Relaxed surfaces of Au2Sb2TeSe (P-1)

Miller indices refer to the conventional cell with roughly a = 6.3 Å, b = 4.5 Å, c = 12.2 Å, alpha = 90.0°, beta = 104.5°, gamma = 69.4°. A slab's termination, or an adsorbate's site, needn't be the most stable one. Unless it was free, the lattice is the bulk crystal's, which may come from another functional.

A (010) slab (12 Au, 12 Sb, 6 Se and 6 Te atoms), relaxed in r2SCAN+rVV10:
36
Lattice="6.3041 0 0 -2.8997 11.8227 0 0 0 25.587" pbc="T T F"
Te -0.281 10.201 6.871
Sb 5.409 1.163 7.628
Au -0.71 7.671 7.6
Sb -1.138 5.04 7.809
Au 2.111 10.399 8.237
Se 1.235 4.403 8.599
Au 1.37 1.861 8.858
Se 2.053 7.869 8.94
Sb -1.749 11.02 9.149
Te 3.921 2.016 9.893
Sb 4.397 7.354 9.988
Au 4.056 4.719 10.218
Au 0.861 7.741 11.33
Te 1.137 10.449 11.335
Sb 0.434 5.121 11.7
Sb 0.598 1.499 11.978
Au 3.642 10.714 12.448
Se 2.894 4.605 12.552
Se 3.707 8.191 13.035
Au 2.959 2.083 13.139
Sb -0.301 11.297 13.609
Sb -0.137 7.675 13.887
Te 5.464 2.347 14.252
Au -0.564 5.055 14.257
Au 2.545 8.077 15.369
Sb 2.204 5.442 15.599
Te 2.68 10.78 15.694
Sb 2.046 1.776 16.438
Se 4.548 4.927 16.647
Au -1.073 10.935 16.729
Se -0.938 8.394 16.988
Au 4.49 2.397 17.35
Sb 1.435 7.756 17.778
Au 1.007 5.125 17.987
Sb 1.192 11.633 17.959
Te 0.578 2.595 18.716

A (110) slab (12 Au, 12 Sb, 6 Se and 6 Te atoms), relaxed in r2SCAN+rVV10:
36
Lattice="6.303 0 0 -3.0778 11.7776 0 0 0 25.5489" pbc="T T F"
Se 2.167 7.541 7.158
Au 2.542 10.026 7.498
Sb 6.055 0.888 7.568
Sb -0.602 4.703 7.783
Te 3.452 1.585 8.349
Au -0.211 7.279 8.293
Te -0.195 9.936 8.839
Au 3.329 4.215 8.918
Sb 3.619 6.85 9.248
Se 0.856 3.959 9.842
Sb -2.725 10.493 9.948
Au 0.671 1.373 10.053
Se 0.74 7.39 11.44
Au 0.968 10.001 11.365
Sb 4.404 0.892 11.616
Sb 4.173 4.461 12.015
Au -1.71 7.056 12.41
Te 1.784 1.437 12.567
Te -1.752 9.696 12.981
Au 1.742 4.077 13.139
Sb 2.163 6.672 13.534
Sb 1.931 10.241 13.933
Se -0.708 3.743 14.109
Au 5.367 1.132 14.184
Au -0.639 9.761 15.496
Sb 2.757 0.641 15.6
Se -0.824 7.174 15.706
Sb 2.716 4.283 16.301
Au 3.006 6.919 16.631
Te 0.227 1.197 16.71
Te 2.883 9.548 17.2
Au 0.243 3.855 17.256
Sb 0.634 6.431 17.765
Sb 0.28 10.246 17.981
Au 3.793 1.107 18.051
Se 4.168 3.592 18.391

A (01-1) slab (12 Au, 12 Sb, 6 Se and 6 Te atoms), relaxed in r2SCAN+rVV10 with the first 13 atoms held:
36
Lattice="6.3041 0 0 -1.3013 12.995 0 0 0 26.6789" pbc="T T F"
Te 5.51 4.069 11.662
Sb 2.587 1.075 11.96
Sb 2.066 7.643 12.208
Se -1.059 10.956 12.454
Se 4.553 7.427 13.055
Sb 1.428 10.74 13.302
Sb 2.209 4.313 13.549
Te 5.59 1.319 13.847
Au 4.577 5.236 14.491
Au 1.021 8.428 14.58
Au 4.071 11.751 14.719
Au 1.816 1.948 14.808
Te 0.804 5.865 15.452
Se 4.293 9.282 7.727
Sb 0.655 6.318 8.516
Au 2.083 8.614 8.492
Se 2.938 5.673 9.547
Sb -0.322 9.086 9.659
Sb 0.643 2.483 9.781
Te 2.751 12.575 9.947
Au 2.961 3.433 10.746
Au 5.63 6.662 10.799
Au 2.414 10.039 10.915
Au 0.201 0.173 11.057
Sb 3.762 9.332 15.72
Sb 4.15 2.886 15.772
Se 0.607 12.629 15.973
Se -0.151 9.204 16.813
Sb 2.934 12.308 17.042
Sb 3.709 6.357 17.386
Au 2.564 9.874 18.064
Te 0.58 2.876 18.159
Au -0.198 7.041 18.29
Au 2.944 4.002 18.4
Sb 5.337 4.757 19.522
Te 2.214 7.611 19.462

A (11-1) slab (12 Au, 12 Sb, 6 Se and 6 Te atoms), relaxed in r2SCAN+rVV10:
36
Lattice="6.303 0 0 1.6287 12.1949 0 0 0 26.1856" pbc="T T F"
Sb 4.027 9.798 7.158
Te 6.805 9.342 7.756
Se 2.403 5.953 7.936
Au 6.263 6.74 8.403
Sb 5.567 4.162 8.526
Au 4.097 11.878 8.707
Sb 3.917 7.718 9.154
Au 3.042 4.03 9.447
Sb 6.192 0.589 9.57
Te 3.508 1.567 10.312
Au 7.323 10.25 10.278
Se 0.709 4.082 10.712
Se 7.11 7.891 11.365
Au 0.663 1.776 11.862
Te 4.584 10.663 11.94
Au 4.6 7.98 12.24
Sb 1.919 11.403 12.521
Sb 4.089 5.401 12.633
Sb 2.247 7.926 13.552
Sb 4.416 1.923 13.664
Au 1.736 5.346 13.946
Te 1.751 2.663 14.245
Au 5.672 11.55 14.324
Se 5.528 5.435 14.82
Se 5.626 9.244 15.474
Au 5.315 3.076 15.908
Te 2.828 11.759 15.873
Sb 4.818 0.543 16.616
Au 3.293 9.296 16.738
Sb 2.418 5.608 17.032
Au 2.238 1.448 17.478
Sb 7.071 9.165 17.659
Au 6.375 6.586 17.782
Se 3.932 7.373 18.25
Te 5.834 3.984 18.429
Sb 2.308 3.529 19.028
